Relaxed point defects in Sc2MgAl5 (P4/mmm)

Each is one defect in a periodic cell, named by the atoms that it adds and removes. Nearby atoms may have rearranged, and its site needn't be the most stable one. Unless it was free, the lattice is the bulk crystal's, which may come from another functional.

One Sc vacancy (Al30Mg6Sc11), relaxed in r2SCAN:
47
Lattice="-4.1434 8.2868 0 0 -4.1434 -8.2951 -8.2868 -8.2868 0" pbc="T T T"
Sc -8.335 -8.231 -8.294
Mg -6.216 -6.213 -8.293
Sc -8.281 -4.142 -8.293
Mg -1.894 -2.246 -8.292
Mg -6.039 2.217 -8.294
Al -8.289 -10.37 -6.154
Al -6.234 -8.308 -6.212
Al -8.319 -6.189 -6.2
Al -4.108 -6.197 -6.206
Al -2.058 -4.157 -6.155
Al -10.377 -4.133 -6.166
Al -6.209 -4.136 -6.189
Al -8.315 -2.081 -6.215
Al -4.118 -2.097 -6.198
Al -6.191 0.021 -6.22
Al -2.078 -0.002 -6.205
Al -4.147 2.069 -6.159
Sc -8.298 -8.261 -4.168
Al -6.217 -6.215 -4.151
Al -10.367 -2.066 -4.155
Sc -8.271 -0.001 -4.188
Sc -4.149 -0.028 -4.153
Sc -8.281 -4.116 -4.142
Sc -4.159 -4.143 -4.107
Al -6.215 -2.072 -4.148
Al -2.063 -2.077 -4.14
Al -6.213 2.071 -4.144
Al -2.072 2.072 -4.148
Sc -4.133 4.117 -4.127
Al -8.283 -6.212 -2.136
Al -6.239 -4.164 -2.076
Al -10.353 -4.141 -2.09
Al -4.115 -2.062 -2.08
Al -8.312 -2.047 -2.097
Al -10.372 0.014 -2.14
Al -6.222 -0.007 -2.106
Al -2.053 -0.011 -2.129
Al -4.111 2.046 -2.095
Al -8.322 2.054 -2.089
Al -6.197 4.164 -2.083
Al -4.141 6.227 -2.141
Mg -6.391 -6.36 -0.001
Sc -4.143 -4.143 0
Mg -10.536 -1.897 -0.004
Sc -4.15 -0.001 -0.002
Mg -6.214 2.07 -0.002
Sc -4.095 4.087 -0.002

One Mg vacancy (Al30Mg5Sc12), relaxed in r2SCAN:
47
Lattice="-4.1434 8.2868 0 0 -4.1434 -8.2951 -8.2868 -8.2868 0" pbc="T T T"
Mg -10.335 -6.221 -8.292
Sc -12.354 -4.088 -8.29
Mg -2.047 -2.08 -8.289
Sc -4.139 -0.006 -8.287
Al -8.247 -10.367 -6.182
Al -6.219 -8.313 -6.193
Al -8.288 -6.218 -6.196
Al -4.152 -6.218 -6.206
Al -10.354 -4.119 -6.183
Al -6.231 -4.136 -6.207
Al -2.057 -4.149 -6.197
Al -8.325 -2.068 -6.186
Al -4.15 -2.07 -6.2
Al -6.224 0.009 -6.198
Al -2.056 0 -6.196
Al -4.139 2.075 -6.191
Al -6.217 -6.219 -4.196
Sc -4.151 -4.139 -4.161
Sc -8.295 0.007 -4.152
Sc -8.279 -8.293 -4.143
Al -10.351 -6.215 -4.149
Sc -8.287 -4.143 -4.148
Al -10.356 -2.068 -4.099
Al -6.223 -2.072 -4.147
Al -2.066 -2.074 -4.15
Sc -4.143 0 -4.148
Al -6.22 2.074 -4.145
Sc -4.136 4.139 -4.134
Al -8.249 -6.218 -2.109
Al -10.343 -4.151 -2.088
Al -6.219 -4.168 -2.112
Al -8.286 -2.068 -2.099
Al -4.147 -2.075 -2.104
Al -10.355 0.027 -2.102
Al -6.231 0 -2.1
Al -2.063 -0.009 -2.097
Al -8.327 2.08 -2.113
Al -4.137 2.07 -2.095
Al -6.23 4.149 -2.098
Al -4.135 6.218 -2.089
Sc -8.215 -4.217 0
Sc -4.22 -4.199 -0.005
Mg -6.239 -2.066 -0.003
Mg -2.072 -2.072 0
Sc -4.148 0.006 -0.008
Sc -8.358 0.073 0
Mg -6.24 2.08 -0.006

One Al vacancy (Al29Mg6Sc12), relaxed in r2SCAN:
47
Lattice="-4.1434 8.2868 0 0 -4.1434 -8.2951 -8.2868 -8.2868 0" pbc="T T T"
Sc -4.15 -8.284 -8.294
Mg -10.357 -6.211 -8.286
Mg -6.223 -2.07 -8.285
Al -8.269 -10.359 -6.18
Al -6.214 -8.308 -6.179
Al -8.291 -6.215 -6.194
Al -4.145 -6.215 -6.197
Al -10.36 -4.118 -6.175
Al -6.218 -4.14 -6.197
Al -2.069 -4.142 -6.198
Al -8.314 -2.071 -6.179
Al -4.139 -2.072 -6.196
Al -6.215 0 -6.196
Al -2.069 -0.003 -6.194
Al -4.142 2.07 -6.19
Sc -4.149 -4.143 -4.151
Al -6.245 -2.074 -4.15
Sc -8.299 -8.27 -4.148
Al -6.21 -6.25 -4.149
Al -10.363 -6.18 -4.147
Sc -8.275 -4.161 -4.147
Al -2.042 -2.07 -4.145
Sc -8.278 0.005 -4.15
Sc -4.138 -0.001 -4.144
Al -6.215 2.072 -4.148
Sc -4.152 4.138 -4.146
Al -8.283 -6.216 -2.101
Al -10.36 -4.122 -2.116
Al -6.218 -4.14 -2.101
Al -8.305 -2.071 -2.115
Al -4.147 -2.071 -2.099
Al -10.357 -0.025 -2.12
Al -6.218 -0.001 -2.097
Al -2.069 -0.003 -2.098
Al -8.289 2.073 -2.105
Al -4.141 2.072 -2.098
Al -6.215 4.143 -2.099
Al -4.116 6.214 -2.116
Mg -6.216 -6.22 -0.009
Sc -8.287 -4.143 0
Mg -6.224 -2.075 -0.001
Sc -12.423 -0.004 0
Sc -8.294 0.004 0
Sc -4.143 0 0
Mg -2.063 2.075 0.001
Sc -4.137 4.14 -0.001
Mg -6.208 6.214 -0.01
